Relaxed point defects in Ag2SnHgSe2Te2 (C2)

Each is one defect in a periodic cell, named by the atoms that it adds and removes. Nearby atoms may have rearranged, and its site needn't be the most stable one. Unless it was free, the lattice is the bulk crystal's, which may come from another functional.

Se in place of one Hg atom (Ag12Hg5Se13Sn6Te12, charge +2), relaxed in r2SCAN+rVV10:
48
Lattice="-4.5341 6.1384 8.9968 -4.5341 -6.1384 8.9968 8.7545 0 8.8387" pbc="T T T"
Ag 4.291 -0.019 4.39
Sn -0.001 -0.086 4.472
Se -2.143 1.466 4.631
Te 0.047 -1.668 6.736
Hg -2.271 -3.221 6.86
Ag -2.314 2.695 6.978
Sn 4.275 -0.097 8.85
Ag -0.053 -0.001 8.943
Se 2.187 1.393 8.869
Se -2.24 -4.829 8.994
Se -2.406 1.256 9.12
Te -0.295 -1.685 11.12
Te 4.412 -1.648 11.144
Te -4.661 4.548 11.15
Ag -2.477 -3.392 11.185
Hg 2.057 -3.16 11.179
Ag 2.191 2.628 11.173
Hg -2.319 3.047 11.202
Te 0.099 4.426 11.229
Te -4.558 -1.599 11.352
Se 2.138 -4.906 13.255
Ag 4.331 0.077 13.31
Sn -0.168 -0.108 13.405
Se 1.979 1.327 13.426
Se -2.279 1.378 13.363
Se -2.449 -4.723 13.451
Ag -4.561 0.114 13.608
Ag 2.111 -3.465 15.405
Te 4.192 -1.634 15.499
Hg 1.93 2.978 15.568
Te 4.318 4.434 15.608
Te -0.39 4.467 15.588
Hg -2.375 -3.134 15.673
Te -4.735 -1.671 15.703
Te -0.011 -1.695 15.67
Ag -2.46 2.592 15.676
Ag 4.118 -6.079 17.734
Se 1.865 -4.72 17.708
Sn 4.136 -0.048 17.765
Se 2.053 1.432 17.83
Ag -0.189 -0.023 17.896
Sn -4.596 -0.094 17.975
Se -2.454 1.343 17.963
Te -0.191 -1.761 20.062
Ag 2.004 2.73 20.11
Se 2.119 -3.29 20.153
Sn -0.186 -0.078 22.372
Se 1.896 1.417 22.366

Te in place of one Ag atom (Ag11Hg6Se12Sn6Te13, charge +3), relaxed in r2SCAN+rVV10:
48
Lattice="-4.5341 6.1384 8.9968 -4.5341 -6.1384 8.9968 8.7545 0 8.8387" pbc="T T T"
Sn -0.086 0.042 4.51
Hg -2.364 -3.027 6.502
Te 0.086 -1.761 6.611
Ag -2.256 2.714 6.777
Se -1.914 -4.704 8.815
Ag -0.229 -0.075 8.794
Sn 4.143 -0.192 8.9
Se 2.064 1.301 8.852
Te -4.503 -5.797 9.017
Sn -4.521 -0.142 8.982
Se -2.425 1.356 8.973
Ag -2.283 -3.596 11.14
Te -0.274 -1.647 11.09
Ag 2.012 2.545 11.113
Te -4.683 4.539 11.113
Hg 2.055 -3.122 11.195
Te -4.325 -1.733 11.247
Te 4.414 -1.665 11.205
Hg -2.238 2.888 11.168
Te 0.023 4.47 11.243
Ag -0.154 -6.054 13.372
Se 2.137 -4.713 13.395
Sn -0.155 -0.101 13.397
Ag -4.459 0.01 13.387
Ag 4.215 0.001 13.414
Se -2.248 1.429 13.433
Se 1.975 1.381 13.44
Se 6.476 1.399 13.354
Se -2.452 -4.747 13.455
Se -6.784 1.32 13.484
Te -0.307 4.526 15.546
Te 4.014 -1.723 15.557
Te -4.707 -1.623 15.604
Hg -2.419 -3.17 15.705
Te -0.058 -1.722 15.657
Hg 1.866 2.85 15.718
Te 4.34 4.524 15.683
Ag 1.972 -3.621 15.751
Ag -2.311 2.617 15.774
Sn -4.41 -0.179 17.925
Ag -0.143 -0.107 17.902
Se 2.111 1.309 17.868
Se -2.352 1.35 18.016
Se 1.671 -4.741 18.061
Ag 1.896 2.631 20.071
Te -0.448 -1.712 20.161
Hg 2.002 -2.924 20.351
Sn -0.265 0.029 22.301

Te in place of one Ag atom (Ag11Hg6Se12Sn6Te13, charge +1), loosely relaxed in r2SCAN+rVV10:
48
Lattice="-4.5341 6.1384 8.9968 -4.5341 -6.1384 8.9968 8.7545 0 8.8387" pbc="T T T"
Se -2.18 1.315 4.495
Sn 0.004 -0.056 4.743
Hg -2.531 -3.147 6.239
Ag -2.592 2.822 6.574
Te -0.116 -1.839 6.838
Se -1.805 -4.482 8.807
Se 2.06 1.237 8.829
Se -2.342 1.358 8.793
Sn 4.223 -0.177 8.875
Sn -4.495 -0.076 8.98
Ag -0.191 -0.179 9.104
Te -4.502 -5.601 9.736
Hg 1.989 -3.037 10.829
Ag 1.895 2.639 11.022
Hg -2.157 2.821 10.97
Ag -2.637 -3.927 11.239
Te 4.373 -1.679 11.184
Te -0.456 -1.886 11.25
Te -4.254 -1.587 11.316
Te -0.04 4.576 11.303
Te -4.678 4.489 11.395
Se 2.265 -4.609 13.191
Se 2.066 1.237 13.252
Sn -0.121 -0.141 13.38
Se -2.149 1.479 13.371
Ag 0.046 -5.942 13.578
Se -2.408 -4.775 13.65
Ag 4.365 -0.128 13.562
Ag -4.326 0.031 13.613
Hg 1.999 3.05 15.162
Ag 1.739 -3.881 15.589
Te -0.385 4.445 15.563
Te 4.195 4.669 15.59
Te 3.911 -1.823 15.672
Te -4.791 -1.666 15.721
Te -0.009 -1.662 15.715
Ag -2.498 2.616 15.74
Hg -2.4 -3.024 15.858
Se 2.284 1.536 17.603
Se -2.257 1.239 17.92
Sn -4.478 -0.072 17.956
Ag 0.204 0.035 17.977
Se 1.678 -4.662 18.065
Ag 1.773 2.545 19.901
Te -0.366 -1.745 19.999
Hg 2.095 -2.832 20.511
Sn -0.283 -0.091 22.216
Se 1.982 1.222 22.153

Te in place of one Ag atom (Ag11Hg6Se12Sn6Te13, charge +2, atomic moments summing to 0.7 μB), loosely relaxed in r2SCAN+rVV10:
48
Lattice="-4.5341 6.1384 8.9968 -4.5341 -6.1384 8.9968 8.7545 0 8.8387" pbc="T T T"
Se -2.251 1.328 4.524
Sn -0.054 -0.021 4.607
Hg -2.385 -3.095 6.448
Te 0.046 -1.78 6.73
Ag -2.296 2.738 6.723
Se -1.895 -4.667 8.79
Se 2.067 1.268 8.835
Sn 4.171 -0.207 8.858
Ag -0.24 -0.083 8.911
Se -2.438 1.361 8.933
Te -4.529 -5.558 9.506
Ag -2.443 -3.68 11.145
Te -0.352 -1.732 11.138
Ag 2.046 2.577 11.077
Hg -2.216 2.858 11.123
Hg 2.02 -3.143 11.193
Te 4.392 -1.699 11.166
Te -4.692 4.533 11.215
Te 0.018 4.47 11.217
Te -4.347 -1.658 11.251
Ag -0.134 -6.092 13.393
Se 2.145 -4.737 13.393
Sn -0.159 -0.106 13.382
Ag -4.482 0.04 13.429
Ag 4.205 -0.027 13.366
Se -2.248 1.434 13.417
Se 1.969 1.36 13.378
Se -2.439 -4.777 13.491
Hg 2.094 3.034 15.528
Te -0.3 4.452 15.544
Te -4.685 -1.658 15.6
Te -0.007 -1.722 15.639
Te 4.029 -1.714 15.554
Te 4.406 4.57 15.648
Hg -2.365 -3.159 15.735
Ag 2.025 -3.648 15.762
Ag -2.349 2.605 15.763
Se 2.111 1.396 17.723
Sn 4.188 -0.1 17.803
Ag -0.109 -0.048 17.838
Sn -4.442 -0.166 17.899
Se -2.359 1.332 18.006
Se 1.638 -4.684 18.112
Ag 1.873 2.586 19.988
Te -0.419 -1.681 20.059
Hg 1.999 -2.91 20.472
Sn -0.286 -0.06 22.298
Se 1.931 1.306 22.255

Te in place of one Hg atom (Ag12Hg5Se12Sn6Te13, charge +2), relaxed in r2SCAN+rVV10:
48
Lattice="-4.5341 6.1384 8.9968 -4.5341 -6.1384 8.9968 8.7545 0 8.8387" pbc="T T T"
Ag 4.255 -0.033 4.369
Sn 0.025 -0.121 4.532
Se -2.123 1.426 4.785
Te 0.08 -1.722 6.77
Hg -2.283 -3.191 6.897
Ag -2.291 2.771 7.085
Sn 4.238 -0.116 8.792
Ag -0.061 -0.011 8.941
Se 2.173 1.399 8.862
Se -2.262 -4.828 9.005
Se -2.4 1.253 9.148
Te -0.256 -1.691 11.129
Te 4.446 -1.601 11.121
Ag -2.448 -3.39 11.193
Hg 2.109 -3.128 11.183
Ag 2.182 2.616 11.174
Hg -2.342 3.084 11.193
Te 0.087 4.415 11.211
Te -4.698 4.552 11.186
Te -4.481 -1.533 11.354
Se 2.13 -4.947 13.186
Ag 4.33 0.069 13.321
Se -2.278 1.386 13.338
Sn -0.167 -0.093 13.396
Se 1.987 1.331 13.427
Se -2.459 -4.712 13.464
Ag -4.581 0.166 13.618
Ag 2.072 -3.403 15.23
Te 4.18 -1.636 15.512
Te -0.411 4.423 15.546
Hg 1.951 3.004 15.55
Te 4.324 4.451 15.627
Hg -2.388 -3.119 15.683
Te -0.03 -1.672 15.666
Te -4.724 -1.624 15.704
Ag -2.449 2.502 15.687
Se 1.823 -4.725 17.528
Ag 4.083 -6.085 17.784
Sn 4.137 -0.028 17.76
Se 2.057 1.453 17.816
Ag -0.162 -0.015 17.905
Sn -4.604 -0.07 17.983
Se -2.441 1.332 17.994
Te 2.165 -3.536 20.123
Te -0.205 -1.758 20.071
Ag 1.975 2.699 20.108
Sn -0.178 -0.075 22.379
Se 1.879 1.448 22.388

Te in place of one Hg atom (Ag12Hg5Se12Sn6Te13, charge +1, atomic moments summing to 0.7 μB), loosely relaxed in r2SCAN+rVV10:
48
Lattice="-4.5341 6.1384 8.9968 -4.5341 -6.1384 8.9968 8.7545 0 8.8387" pbc="T T T"
Sn 0.031 -0.152 4.584
Se -2.1 1.382 4.78
Te 0.094 -1.754 6.824
Hg -2.309 -3.166 6.892
Ag -2.32 2.798 7.052
Sn 4.219 -0.102 8.753
Ag -0.054 0.033 8.928
Ag 8.703 -0.027 8.867
Se 2.174 1.446 8.899
Se -2.259 -4.806 9.015
Se -2.417 1.259 9.109
Te -0.216 -1.634 11.133
Te 4.46 -1.565 11.103
Ag -2.326 -3.399 11.226
Hg 2.132 -3.105 11.197
Ag 2.298 2.77 11.186
Hg -2.339 3.052 11.184
Te 0.066 4.406 11.193
Te -4.466 -1.626 11.308
Te -4.712 4.486 11.251
Se 2.068 -4.856 13.236
Ag 4.287 0.083 13.327
Se -2.345 1.343 13.323
Sn -0.182 -0.059 13.403
Se 1.96 1.383 13.395
Ag -0.266 6.092 13.367
Se -2.459 -4.727 13.49
Ag -4.699 0.119 13.496
Ag 1.992 -3.295 15.278
Te 4.157 -1.608 15.526
Hg 1.974 3.06 15.517
Te -0.445 4.392 15.543
Te 4.323 4.506 15.603
Hg -2.419 -3.116 15.696
Te -4.749 -1.595 15.678
Te -0.094 -1.589 15.705
Ag -2.457 2.44 15.671
Se 1.868 -4.853 17.421
Sn 4.114 -0.036 17.803
Se 2.057 1.481 17.78
Sn -4.615 -0.065 17.984
Ag -0.161 0.023 17.997
Se -2.464 1.346 18.015
Te 2.459 -3.917 20.034
Te -0.057 -1.723 20.122
Ag 1.92 2.643 20.097
Sn -0.265 -0.054 22.32
Se 1.807 1.475 22.411

Ag in place of one Se atom (Ag13Hg6Se11Sn6Te12, charge +1), loosely relaxed in r2SCAN+rVV10:
48
Lattice="-4.5341 6.1384 8.9968 -4.5341 -6.1384 8.9968 8.7545 0 8.8387" pbc="T T T"
Sn -0.003 -0.027 4.411
Se -2.225 1.284 4.527
Hg -2.382 -2.607 6.373
Te 0.167 -1.759 6.615
Ag -2.055 2.592 6.798
Ag -0.405 0.041 8.64
Sn 4.266 -0.125 8.885
Se 2.081 1.227 8.918
Se -2.514 1.494 9.1
Hg 2.14 -3.124 10.869
Te 0.202 4.51 10.948
Te -0.147 -1.535 10.998
Te -4.338 -1.826 11.122
Te 4.516 -1.747 11.123
Ag 2.19 2.415 11.222
Te -4.468 4.507 11.152
Hg -2.035 3.118 11.557
Ag -2.085 -3.267 11.704
Se 2.156 -4.647 13.237
Ag -4.514 -0.221 13.339
Ag 4.139 -0.035 13.264
Sn -0.115 -0.094 13.393
Se -2.291 1.3 13.444
Se 1.953 1.438 13.596
Se -2.36 -4.837 13.653
Se -6.855 1.22 13.68
Te 4.475 4.45 15.536
Te -0.202 4.561 15.51
Te 0.022 -1.762 15.606
Te 3.88 -1.676 15.552
Ag 1.959 -3.825 15.657
Te -4.661 -1.604 15.689
Ag -2.142 2.618 15.73
Hg -2.39 -3.098 15.938
Hg 2.001 2.968 16
Ag -7.303 0.726 16.45
Ag 3.672 5.902 17.672
Ag -0.269 -0.066 17.766
Sn 4.219 -0.056 17.816
Sn -5.009 0.207 17.885
Se -2.566 1.282 17.892
Se 1.763 -4.698 18.05
Se 2.042 1.32 18.067
Te -0.386 -1.703 20.023
Hg 1.986 -3.039 20.406
Ag 2.231 2.719 20.366
Sn -0.363 -0.066 22.249
Ag -4.594 -0.028 22.152

Ag in place of one Se atom (Ag13Hg6Se11Sn6Te12, charge -1), loosely relaxed in r2SCAN+rVV10:
48
Lattice="-4.5341 6.1384 8.9968 -4.5341 -6.1384 8.9968 8.7545 0 8.8387" pbc="T T T"
Se -2.152 1.365 4.395
Sn -0.034 -0.129 4.48
Te -0.294 -1.899 6.542
Ag -2.152 2.71 6.662
Hg -3.284 -3.776 8.611
Ag -0.192 -0.053 8.586
Ag 8.433 -0.035 8.678
Se 2.137 1.316 8.726
Sn 4.289 -0.098 8.76
Se -2.388 1.424 8.934
Ag -2.571 -5.702 10.533
Hg 2.236 -3.235 11.037
Te 4.587 -1.692 11.022
Te -0.085 -1.594 10.962
Ag 2.279 2.408 11.092
Te 0.244 4.291 11.05
Te -4.557 4.495 11.101
Te -4.575 -1.371 11.247
Hg -2.154 2.932 11.242
Ag -2.39 -3.01 11.297
Ag 4.306 -0.049 13.241
Se -2.445 -4.753 13.281
Se 2.126 -4.77 13.286
Sn -0.138 -0.075 13.318
Se 2.047 1.305 13.439
Se -2.278 1.357 13.426
Ag -4.838 0.259 13.486
Ag 2.329 -3.299 15.463
Te 4.556 -1.691 15.512
Hg 2.048 3.117 15.528
Te -0.332 4.509 15.45
Te 4.456 4.523 15.509
Te 0.081 -1.684 15.566
Te -4.671 -1.533 15.623
Hg -2.353 -2.98 15.729
Ag -2.52 2.79 15.709
Sn 4.211 0.005 17.642
Se 2.102 1.483 17.729
Se 1.794 -4.644 17.751
Ag -0.108 -0.011 17.797
Se -2.389 1.314 17.876
Sn -4.771 0.121 17.984
Te -0.338 -1.649 20.025
Hg 2.014 -3.16 20.072
Ag 2.087 2.423 20.158
Ag -4.696 -0.064 22.132
Sn -0.197 0.03 22.241
Se 1.721 1.67 22.597

Ag in place of one Se atom (Ag13Hg6Se11Sn6Te12, charge -3), loosely relaxed in r2SCAN+rVV10:
48
Lattice="-4.5341 6.1384 8.9968 -4.5341 -6.1384 8.9968 8.7545 0 8.8387" pbc="T T T"
Se -2.116 1.183 4.517
Sn 0.199 -0.287 4.888
Ag -2.237 2.724 6.64
Te -0.661 -2.501 6.906
Ag -0.156 -0.208 8.326
Hg -2.837 -3.885 8.496
Se 2.067 1.325 8.543
Sn 4.24 -0.073 8.714
Se -2.33 1.345 8.903
Ag -2.724 -5.57 10.793
Te 0.032 -1.414 10.903
Ag 2.136 2.451 10.911
Hg 2.201 -3.239 11.04
Te 4.512 -1.606 11.022
Te 0.132 4.348 11.015
Hg -2.308 3.002 11.14
Ag -2.258 -2.826 11.242
Te -4.59 -1.429 11.206
Te -4.634 4.564 11.181
Se -2.184 -4.499 13.229
Se 2.152 -4.807 13.27
Sn -0.166 0.001 13.302
Ag 4.248 -0.025 13.322
Se 2.021 1.395 13.33
Se -2.29 1.468 13.431
Ag -4.747 0.231 13.461
Te -0.404 4.474 15.438
Ag 2.249 -3.382 15.489
Hg -2.355 -2.886 15.526
Te 4.432 -1.726 15.512
Te 0.106 -1.609 15.548
Hg 2.025 3.12 15.451
Te 4.4 4.581 15.549
Te -4.722 -1.503 15.66
Ag -2.617 2.823 15.827
Sn 4.226 -0.018 17.626
Ag 4.05 -6.014 17.73
Se 2.149 1.516 17.686
Se 1.772 -4.675 17.782
Ag 0.037 -0.054 17.88
Se -2.244 1.253 17.941
Sn -4.754 0.271 17.982
Te -0.289 -1.789 20.008
Ag 2.015 2.56 20.085
Hg 2.063 -3.345 20.292
Ag -4.712 -0.043 22.14
Sn -0.201 -0.046 22.18
Se 1.724 1.58 22.463

Ag in place of one Se atom (Ag13Hg6Se11Sn6Te12, charge -2, atomic moments summing to 0.6 μB), relaxed in r2SCAN+rVV10:
48
Lattice="-4.5341 6.1384 8.9968 -4.5341 -6.1384 8.9968 8.7545 0 8.8387" pbc="T T T"
Se -2.176 1.264 4.475
Sn 0.022 -0.256 4.71
Ag -2.196 2.719 6.671
Te -0.528 -2.264 6.784
Hg -2.93 -3.782 8.502
Ag -0.143 -0.136 8.464
Se 2.111 1.328 8.632
Sn 4.279 -0.074 8.733
Se -2.353 1.363 8.924
Ag -2.587 -5.645 10.65
Hg 2.217 -3.26 11.008
Te 4.535 -1.651 11.018
Te -0.051 -1.537 10.962
Ag 2.203 2.431 11.004
Te 0.16 4.301 11.024
Te -4.593 4.564 11.111
Te -4.621 -1.372 11.218
Hg -2.266 2.967 11.183
Ag -2.386 -2.901 11.322
Se 2.13 -4.799 13.263
Se -2.348 -4.658 13.272
Sn -0.167 -0.034 13.316
Ag 4.23 -0.038 13.269
Se -2.286 1.43 13.446
Se 2.007 1.37 13.39
Ag -4.786 0.264 13.491
Te -0.38 4.505 15.433
Ag 2.308 -3.382 15.477
Te 0.111 -1.666 15.546
Te 4.459 -1.69 15.484
Hg 2.038 3.148 15.48
Te 4.436 4.57 15.535
Hg -2.337 -2.956 15.585
Te -4.687 -1.535 15.633
Ag -2.567 2.826 15.8
Sn 4.212 0 17.623
Ag 4.03 -6.011 17.669
Se 2.138 1.534 17.707
Se 1.79 -4.634 17.781
Ag 0.022 -0.052 17.821
Se -2.275 1.239 17.904
Sn -4.725 0.166 17.979
Te -0.305 -1.718 20.011
Ag 2.072 2.507 20.133
Hg 2.045 -3.265 20.225
Ag -4.721 -0.051 22.107
Sn -0.204 -0.008 22.207
Se 1.713 1.636 22.54

Ag in place of one Te atom (Ag13Hg6Se12Sn6Te11, charge +1), loosely relaxed in r2SCAN+rVV10:
48
Lattice="-4.5341 6.1384 8.9968 -4.5341 -6.1384 8.9968 8.7545 0 8.8387" pbc="T T T"
Sn -0.011 -0.064 4.484
Se -2.217 1.294 4.456
Ag -2.253 2.659 6.682
Hg -2.293 -3.227 6.835
Te -0.027 -1.591 6.768
Se -2.113 -4.838 8.941
Sn 4.293 -0.058 8.876
Se -2.451 1.256 8.918
Se 2.195 1.449 8.879
Ag -0.048 0.048 9.024
Hg 2.088 -2.986 10.713
Ag -2.529 -3.484 11.101
Te -0.332 -1.712 11.133
Te 4.463 -1.634 11.148
Te -4.521 4.583 11.127
Ag 2.379 2.549 11.227
Te -4.574 -1.661 11.306
Hg -2.817 2.431 11.251
Se 2.251 -4.748 13.046
Se -2.439 -4.705 13.433
Sn -0.097 -0.136 13.384
Ag 4.18 -0.037 13.422
Se -2.283 1.261 13.498
Se -6.796 1.431 13.507
Se 1.95 1.429 13.476
Ag -4.623 -0.088 13.631
Ag -0.042 -5.726 13.779
Ag 1.88 -3.674 15.41
Te 4.048 -1.824 15.539
Hg -2.48 -3.073 15.619
Ag -2.508 2.787 15.591
Te -0.332 4.518 15.562
Te 4.405 4.47 15.623
Te -0.041 -1.703 15.672
Hg 2.015 3.049 15.719
Te -4.759 -1.616 15.917
Ag 4.263 -6.011 17.741
Se 1.911 -4.779 17.797
Sn 4.136 -0.201 17.783
Ag -0.2 0.113 17.756
Se -2.503 1.377 17.763
Se 2.11 1.396 17.85
Sn -4.55 -0.236 18.383
Te -0.335 -1.548 20.024
Hg 1.925 -3.325 20.078
Ag 2.105 2.776 20.092
Ag -3.102 -0.827 20.607
Sn -0.128 -0.054 22.381

Ag in place of one Te atom (Ag13Hg6Se12Sn6Te11, charge -1), relaxed in r2SCAN+rVV10:
48
Lattice="-4.5341 6.1384 8.9968 -4.5341 -6.1384 8.9968 8.7545 0 8.8387" pbc="T T T"
Sn -0.038 -0.151 4.36
Se -2.17 1.337 4.371
Te -0.028 -1.592 6.747
Ag -2.287 2.509 6.721
Hg -2.327 -3.205 6.788
Se -2.307 -4.802 8.907
Sn 4.273 -0.08 8.889
Se 2.13 1.367 8.885
Ag -0.34 0.115 8.96
Se -2.555 1.53 9.114
Ag -4.551 5.972 9.193
Hg 2.105 -3.023 10.713
Ag -2.533 -3.371 11.08
Te -0.283 -1.678 11.132
Te 4.512 -1.689 11.142
Ag 1.973 2.524 11.231
Te -4.626 -1.573 11.334
Te -4.06 4.234 11.3
Hg -0.78 3.23 11.563
Se 2.116 -4.836 13.015
Se -2.306 1.343 13.123
Se -2.509 -4.687 13.406
Ag 4.342 -0.102 13.433
Sn -0.224 -0.128 13.452
Se 1.986 1.232 13.514
Ag -4.6 0.072 13.684
Ag -0.182 -5.79 13.867
Ag -2.659 2.585 15.335
Ag 1.863 -3.662 15.382
Hg -2.607 -3.1 15.637
Te 4.02 -1.768 15.604
Hg 1.998 2.979 15.625
Te -0.4 4.416 15.617
Te 4.382 4.439 15.631
Te -0.134 -1.763 15.7
Te -4.862 -1.575 15.886
Se -2.457 1.452 17.66
Se 1.943 -4.859 17.766
Sn 4.205 -0.06 17.822
Ag -0.232 0.032 17.848
Se 2.055 1.378 17.853
Sn -4.605 -0.036 18.322
Hg 1.907 -3.249 19.944
Ag 2.289 2.88 20.027
Te -0.499 -1.672 20.068
Ag -3.372 -0.926 20.659
Se 1.844 1.436 22.275
Sn -0.217 -0.096 22.366

Ag in place of one Te atom (Ag13Hg6Se12Sn6Te11, charge -3), relaxed in r2SCAN+rVV10:
48
Lattice="-4.5341 6.1384 8.9968 -4.5341 -6.1384 8.9968 8.7545 0 8.8387" pbc="T T T"
Sn -0.196 -0.078 4.288
Ag 3.69 -0.029 4.809
Hg -2.129 -3.338 6.549
Te -0.013 -1.441 6.715
Ag -2.37 2.477 6.678
Se -2.261 -4.756 8.834
Sn 4.273 -0.231 8.938
Ag -0.444 0.301 8.857
Se 2.191 1.298 8.921
Ag -4.481 5.888 9.007
Se -2.718 1.57 9.113
Ag -2.465 -3.314 10.995
Hg 1.932 -3.247 10.967
Te -0.293 -1.514 11.018
Te 4.455 -1.948 11.143
Ag 2.094 2.588 11.219
Te -4.689 -1.654 11.284
Te -4.041 4.336 11.252
Hg -0.698 3.108 11.496
Se 1.268 -4.788 13.093
Se -2.248 1.287 13.187
Se 6.357 1.279 13.175
Se -2.781 -4.522 13.372
Ag 4.192 -0.308 13.387
Sn -0.137 -0.152 13.445
Se -6.364 1.325 13.393
Se 2.036 1.253 13.516
Ag -4.291 -0.249 13.816
Ag 1.964 -3.789 15.436
Ag -2.848 2.53 15.367
Te 4.472 4.602 15.383
Te 4.122 -1.915 15.626
Hg 2.178 3.159 15.601
Te -0.03 -1.752 15.718
Te -0.437 4.237 15.687
Hg -2.478 -3.08 15.754
Te -4.847 -1.733 16.034
Se -2.589 1.414 17.717
Se 1.918 -4.965 17.823
Sn 4.105 -0.098 17.797
Se 2.017 1.422 17.783
Ag -0.303 0.058 17.863
Sn -4.675 -0.093 18.452
Hg 1.706 -3.21 19.944
Ag 2.393 2.834 20.064
Te -0.525 -1.485 20.159
Ag -3.364 -0.975 20.863
Sn -0.269 0.578 22.307

Ag in place of one Sn atom (Ag13Hg6Se12Sn5Te12, charge -3), loosely relaxed in r2SCAN+rVV10:
48
Lattice="-4.5341 6.1384 8.9968 -4.5341 -6.1384 8.9968 8.7545 0 8.8387" pbc="T T T"
Sn -0.064 -0.108 4.494
Se -2.226 1.298 4.523
Hg -2.463 -3.093 6.606
Te 0.022 -1.733 6.738
Ag -2.204 2.719 6.751
Se -2.245 -4.73 8.894
Sn 4.38 -0.061 8.865
Ag -0.064 0.029 8.918
Se -2.28 1.346 8.92
Se 2.233 1.374 8.897
Ag -4.491 -0.044 8.978
Hg -2.321 2.915 10.942
Te -0.28 -1.665 11.138
Ag -2.412 -3.531 11.216
Hg 2.084 -3.119 11.159
Te -4.372 -1.656 11.195
Te 4.406 -1.58 11.178
Ag 2.067 2.658 11.194
Te -4.677 4.447 11.225
Te -0.009 4.502 11.222
Se 2.173 -4.792 13.297
Ag -4.504 -0.003 13.333
Ag -0.148 -6.082 13.399
Sn -0.174 -0.066 13.411
Se -2.243 1.452 13.357
Se -2.462 -4.793 13.517
Ag 4.154 -0.023 13.451
Se 1.92 1.423 13.489
Ag 2.063 -3.527 15.601
Te 4.041 -1.652 15.606
Te -4.686 -1.553 15.607
Te 4.341 4.415 15.603
Te -0.281 4.521 15.586
Hg -2.42 -3.152 15.712
Te -0.049 -1.689 15.667
Ag -2.37 2.659 15.682
Hg 1.964 2.871 15.948
Ag 4.223 6.128 17.827
Se 1.942 -4.736 17.92
Sn -4.685 -0.071 17.942
Ag -0.269 0.027 17.895
Se 2.017 1.262 17.931
Se -2.535 1.372 17.961
Te -0.319 -1.726 20.084
Ag 1.871 2.665 20.073
Hg 2.143 -3.104 20.275
Sn -0.241 -0.128 22.341
Se 1.908 1.299 22.329

Ag in place of one Sn atom (Ag13Hg6Se12Sn5Te12, charge -2, atomic moments summing to 0.7 μB), relaxed in r2SCAN+rVV10:
48
Lattice="-4.5341 6.1384 8.9968 -4.5341 -6.1384 8.9968 8.7545 0 8.8387" pbc="T T T"
Sn -0.055 -0.116 4.494
Se -2.222 1.291 4.524
Hg -2.469 -3.117 6.601
Te 0.006 -1.75 6.733
Ag -2.183 2.75 6.727
Se -2.242 -4.726 8.901
Sn 4.365 -0.061 8.89
Ag -0.054 -0.008 8.911
Se -2.251 1.348 8.874
Se 2.216 1.37 8.921
Ag -4.488 0.052 9.02
Hg -2.35 2.892 10.94
Hg 2.055 -3.126 11.119
Te -0.302 -1.674 11.14
Ag -2.437 -3.539 11.224
Te -4.392 -1.661 11.157
Te 4.396 -1.616 11.192
Ag 2.076 2.683 11.201
Te -4.682 4.451 11.21
Te -0.029 4.486 11.203
Se 2.169 -4.747 13.328
Ag -4.501 -0.005 13.315
Se -2.243 1.436 13.337
Ag -0.114 -6.105 13.39
Sn -0.153 -0.064 13.4
Se -2.445 -4.809 13.518
Ag 4.185 -0.056 13.477
Se 1.948 1.414 13.484
Ag 2.057 -3.506 15.623
Te -4.654 -1.555 15.596
Te 4.35 4.422 15.622
Te -0.299 4.522 15.605
Hg -2.408 -3.188 15.723
Te -0.053 -1.68 15.664
Te 4.05 -1.627 15.693
Ag -2.38 2.654 15.657
Hg 1.968 2.896 15.909
Ag 4.218 -6.131 17.828
Se 1.929 -4.733 17.934
Sn -4.684 -0.067 17.932
Ag -0.255 0.018 17.88
Se 2.003 1.291 17.908
Se -2.527 1.362 17.945
Te -0.32 -1.7 20.086
Ag 1.889 2.655 20.085
Hg 2.117 -3.113 20.288
Se 1.911 1.301 22.334
Sn -0.257 -0.121 22.357

Hg in place of one Se atom (Ag12Hg7Se11Sn6Te12, charge +2), relaxed in r2SCAN+rVV10:
48
Lattice="-4.5341 6.1384 8.9968 -4.5341 -6.1384 8.9968 8.7545 0 8.8387" pbc="T T T"
Sn -0.074 -0.127 4.436
Se -2.187 1.344 4.498
Hg -2.437 -2.951 6.345
Te 0.038 -1.8 6.676
Ag -2.148 2.716 6.743
Ag 8.315 -0.112 8.728
Ag -0.261 -0.064 8.803
Sn 4.262 -0.143 8.86
Se 2.089 1.243 8.884
Hg -2.56 -4.737 9.009
Se -2.412 1.415 8.984
Hg 2.153 -3.183 11.112
Te -4.453 -1.723 11.148
Te -0.184 -1.681 11.058
Te 4.486 -1.689 11.143
Te 0.163 4.406 11.131
Te -4.557 4.487 11.112
Ag 2.191 2.451 11.174
Hg -2.204 2.986 11.239
Ag -2.302 -3.313 11.528
Se 2.148 -4.767 13.308
Ag -4.54 -0.052 13.344
Ag 4.24 0.058 13.277
Sn -0.178 -0.125 13.383
Se -2.289 1.346 13.359
Se -2.421 -4.892 13.514
Se 1.94 1.362 13.496
Te 3.986 -1.597 15.506
Te -0.296 4.486 15.547
Ag 1.996 -3.548 15.578
Te -0.074 -1.712 15.646
Te -4.623 -1.61 15.606
Ag -2.326 2.619 15.638
Te 4.45 4.475 15.61
Hg 2.046 3.023 15.708
Hg -2.371 -3.267 15.758
Ag -0.167 -0.05 17.844
Sn 4.221 -0.023 17.779
Se 1.762 -4.692 17.893
Sn -4.517 -0.089 17.918
Se -2.401 1.384 17.909
Se 2.061 1.395 17.863
Te -0.386 -1.692 20.058
Ag 2.092 2.685 20.143
Hg 1.938 -3.195 20.185
Ag -4.634 -0.06 22.294
Sn -0.292 -0.102 22.313
Se 1.92 1.267 22.333
